Relaxed structures: P63/mmc Hf(10-11) on P42/mnm CrO2(110)

4 cells of Hf(10-11) on 4 of CrO2(110), with [1-210] along [1-10]; the film is strained by +1.7% and −2.1% in the plane and +0.2% along its normal. The learned potential PET-MAD placed the film on the substrate, for up to three pairs of terminations. DFT then relaxed up to 6 Å on each side of the interface, with the rest of the substrate held and the rest of the film rigid, and the same atoms of each slab alone.

The strained slab of P63/mmc Hf(10-11) alone (Hf40), relaxed in r2SCAN+rVV10:
40
Lattice="0 6.2314 0 -11.6566 0 0 0 0 23.04" pbc="T T F"
Hf -10.175 0.006 6.594
Hf -4.347 1.563 6.595
Hf -10.175 3.121 6.595
Hf -4.347 4.679 6.595
Hf -7 0.005 6.958
Hf -1.172 1.563 6.958
Hf -7 3.121 6.958
Hf -1.172 4.679 6.958
Hf -3.042 0.005 8.899
Hf -8.87 1.563 8.899
Hf -3.042 3.121 8.899
Hf -8.87 4.679 8.899
Hf -11.568 0.006 9.273
Hf -5.739 1.564 9.273
Hf -11.567 3.121 9.273
Hf -5.739 4.679 9.273
Hf -7.471 0.005 11.339
Hf -1.643 1.563 11.339
Hf -7.471 3.121 11.339
Hf -1.643 4.679 11.339
Hf -4.351 0.006 11.705
Hf -10.18 1.564 11.705
Hf -4.351 3.121 11.705
Hf -10.18 4.679 11.705
Hf -0.297 0.004 13.763
Hf -6.126 1.561 13.763
Hf -0.297 3.119 13.763
Hf -6.126 4.677 13.763
Hf -8.83 0.009 14.197
Hf -3.002 1.567 14.197
Hf -8.83 3.124 14.197
Hf -3.002 4.682 14.197
Hf -4.852 0.003 16.132
Hf -10.681 1.561 16.132
Hf -4.852 3.119 16.132
Hf -10.681 4.676 16.132
Hf -1.667 0.002 16.443
Hf -7.495 1.559 16.443
Hf -1.667 3.117 16.443
Hf -7.495 4.675 16.443
